Relaxed crystal structures

Pt15CdSi24 (P3m1), relaxed in r2SCAN:
{"group": "P3m1", "cell": {"a": 7.871, "c": 12.05}, "sites": [["Pt", "1a", 0, 0, 0], ["Pt", "1a", 0, 0, 0.2267], ["Pt", "1b", "1/3", "2/3", 0.5065], ["Pt", "3d", 0.4989, 0.5011, 0.2285], ["Pt", "3d", 0.5019, 0.4981, 0.0038], ["Pt", "3d", 0.8337, 0.1663, 0.4972], ["Pt", "3d", 0.8346, 0.1654, 0.7258], ["Cd", "1b", "1/3", "2/3", 0.7255], ["Si", "1a", 0, 0, 0.4266], ["Si", "1a", 0, 0, 0.7985], ["Si", "1b", "1/3", "2/3", 0.3017], ["Si", "1b", "1/3", "2/3", 0.942], ["Si", "1c", "2/3", "1/3", 0.1194], ["Si", "1c", "2/3", "1/3", 0.6098], ["Si", "3d", 0.1595, 0.8405, 0.5928], ["Si", "3d", 0.1661, 0.8339, 0.1153], ["Si", "3d", 0.499, 0.501, 0.4293], ["Si", "3d", 0.5101, 0.4899, 0.8042], ["Si", "3d", 0.8327, 0.1673, 0.2964], ["Si", "3d", 0.8342, 0.1658, 0.93]]}

Pt15GaSi24 (P3m1), relaxed in r2SCAN:
{"group": "P3m1", "cell": {"a": 7.854, "c": 11.992}, "sites": [["Pt", "1a", 0, 0, 0], ["Pt", "1a", 0, 0, 0.2268], ["Pt", "1b", "1/3", "2/3", 0.5226], ["Pt", "3d", 0.498, 0.502, 0.231], ["Pt", "3d", 0.5016, 0.4984, 0.0042], ["Pt", "3d", 0.8345, 0.1655, 0.4984], ["Pt", "3d", 0.8344, 0.1656, 0.7267], ["Ga", "1b", "1/3", "2/3", 0.7314], ["Si", "1a", 0, 0, 0.4273], ["Si", "1a", 0, 0, 0.7995], ["Si", "1b", "1/3", "2/3", 0.3093], ["Si", "1b", "1/3", "2/3", 0.9427], ["Si", "1c", "2/3", "1/3", 0.1256], ["Si", "1c", "2/3", "1/3", 0.6126], ["Si", "3d", 0.1584, 0.8416, 0.6004], ["Si", "3d", 0.1657, 0.8343, 0.1161], ["Si", "3d", 0.4977, 0.5023, 0.4333], ["Si", "3d", 0.5038, 0.4962, 0.8019], ["Si", "3d", 0.8326, 0.1674, 0.2979], ["Si", "3d", 0.8335, 0.1665, 0.93]]}

PdPt15Si24 (P3m1), relaxed in r2SCAN:
{"group": "P3m1", "cell": {"a": 7.814, "c": 12.022}, "sites": [["Pd", "1a", 0, 0, 0], ["Pt", "1a", 0, 0, 0.2232], ["Pt", "1b", "1/3", "2/3", 0.4988], ["Pt", "1b", "1/3", "2/3", 0.725], ["Pt", "3d", 0.4997, 0.5003, 0.225], ["Pt", "3d", 0.4999, 0.5001, 0.9986], ["Pt", "3d", 0.8332, 0.1668, 0.7242], ["Pt", "3d", 0.8335, 0.1665, 0.4983], ["Si", "1a", 0, 0, 0.4253], ["Si", "1a", 0, 0, 0.7993], ["Si", "1b", "1/3", "2/3", 0.2972], ["Si", "1b", "1/3", "2/3", 0.9263], ["Si", "1c", "2/3", "1/3", 0.1117], ["Si", "1c", "2/3", "1/3", 0.6122], ["Si", "3d", 0.1671, 0.8329, 0.1151], ["Si", "3d", 0.1666, 0.8334, 0.6117], ["Si", "3d", 0.5001, 0.4999, 0.4265], ["Si", "3d", 0.5002, 0.4998, 0.797], ["Si", "3d", 0.8335, 0.1665, 0.2968], ["Si", "3d", 0.8336, 0.1664, 0.9257]]}

Pt15AlSi24 (P3m1), relaxed in r2SCAN:
{"group": "P3m1", "cell": {"a": 7.845, "c": 12.007}, "sites": [["Pt", "1a", 0, 0, 0], ["Pt", "1a", 0, 0, 0.2263], ["Pt", "1b", "1/3", "2/3", 0.5184], ["Pt", "3d", 0.4984, 0.5016, 0.2295], ["Pt", "3d", 0.501, 0.499, 0.0034], ["Pt", "3d", 0.8342, 0.1658, 0.7265], ["Pt", "3d", 0.8346, 0.1654, 0.498], ["Al", "1b", "1/3", "2/3", 0.7214], ["Si", "1a", 0, 0, 0.4266], ["Si", "1a", 0, 0, 0.7995], ["Si", "1b", "1/3", "2/3", 0.3056], ["Si", "1b", "1/3", "2/3", 0.9322], ["Si", "1c", "2/3", "1/3", 0.1237], ["Si", "1c", "2/3", "1/3", 0.6142], ["Si", "3d", 0.1586, 0.8414, 0.5997], ["Si", "3d", 0.1661, 0.8339, 0.1147], ["Si", "3d", 0.4982, 0.5018, 0.4316], ["Si", "3d", 0.5029, 0.4971, 0.8021], ["Si", "3d", 0.8327, 0.1673, 0.2972], ["Si", "3d", 0.8334, 0.1666, 0.9294]]}

Pt15HgSi24 (P3m1), relaxed in r2SCAN:
{"group": "P3m1", "cell": {"a": 7.879, "c": 12.024}, "sites": [["Pt", "1a", 0, 0, 0], ["Pt", "1a", 0, 0, 0.2268], ["Pt", "1b", "1/3", "2/3", 0.5065], ["Pt", "3d", 0.499, 0.501, 0.2284], ["Pt", "3d", 0.502, 0.498, 0.0027], ["Pt", "3d", 0.8335, 0.1665, 0.4974], ["Pt", "3d", 0.8348, 0.1652, 0.7256], ["Hg", "1b", "1/3", "2/3", 0.7311], ["Si", "1a", 0, 0, 0.4269], ["Si", "1a", 0, 0, 0.7982], ["Si", "1b", "1/3", "2/3", 0.3017], ["Si", "1b", "1/3", "2/3", 0.9475], ["Si", "1c", "2/3", "1/3", 0.1191], ["Si", "1c", "2/3", "1/3", 0.6079], ["Si", "3d", 0.1598, 0.8402, 0.5951], ["Si", "3d", 0.1659, 0.8341, 0.1159], ["Si", "3d", 0.499, 0.501, 0.4295], ["Si", "3d", 0.5109, 0.4891, 0.8027], ["Si", "3d", 0.8328, 0.1672, 0.2964], ["Si", "3d", 0.8345, 0.1655, 0.9301]]}

MgPt15Si24 (P3m1), relaxed in r2SCAN:
{"group": "P3m1", "cell": {"a": 7.834, "c": 12.109}, "sites": [["Mg", "1a", 0, 0, 0], ["Pt", "1a", 0, 0, 0.2046], ["Pt", "1b", "1/3", "2/3", 0.4868], ["Pt", "1b", "1/3", "2/3", 0.713], ["Pt", "3d", 0.4989, 0.5011, 0.2156], ["Pt", "3d", 0.4995, 0.5005, 0.9867], ["Pt", "3d", 0.8324, 0.1676, 0.7071], ["Pt", "3d", 0.8347, 0.1653, 0.4839], ["Si", "1a", 0, 0, 0.4102], ["Si", "1a", 0, 0, 0.7898], ["Si", "1b", "1/3", "2/3", 0.2873], ["Si", "1b", "1/3", "2/3", 0.9133], ["Si", "1c", "2/3", "1/3", 0.0989], ["Si", "1c", "2/3", "1/3", 0.5904], ["Si", "3d", 0.1668, 0.8332, 0.5984], ["Si", "3d", 0.1744, 0.8256, 0.1207], ["Si", "3d", 0.5, 0.5, 0.7836], ["Si", "3d", 0.5007, 0.4993, 0.4159], ["Si", "3d", 0.8282, 0.1718, 0.9053], ["Si", "3d", 0.8345, 0.1655, 0.2838]]}

NiPt15Si24 (P3m1), relaxed in r2SCAN:
{"group": "P3m1", "cell": {"a": 7.787, "c": 11.968}, "sites": [["Ni", "1a", 0, 0, 0], ["Pt", "1a", 0, 0, 0.2164], ["Pt", "1b", "1/3", "2/3", 0.5009], ["Pt", "1b", "1/3", "2/3", 0.7267], ["Pt", "3d", 0.4999, 0.5001, 0.2258], ["Pt", "3d", 0.5002, 0.4998, 0.9998], ["Pt", "3d", 0.8336, 0.1664, 0.4993], ["Pt", "3d", 0.8348, 0.1652, 0.7268], ["Si", "1a", 0, 0, 0.4234], ["Si", "1a", 0, 0, 0.8099], ["Si", "1b", "1/3", "2/3", 0.2973], ["Si", "1b", "1/3", "2/3", 0.9269], ["Si", "1c", "2/3", "1/3", 0.1138], ["Si", "1c", "2/3", "1/3", 0.6117], ["Si", "3d", 0.1615, 0.8385, 0.1001], ["Si", "3d", 0.1665, 0.8335, 0.6146], ["Si", "3d", 0.4995, 0.5005, 0.427], ["Si", "3d", 0.5014, 0.4986, 0.7987], ["Si", "3d", 0.8342, 0.1658, 0.2968], ["Si", "3d", 0.8401, 0.1599, 0.9318]]}
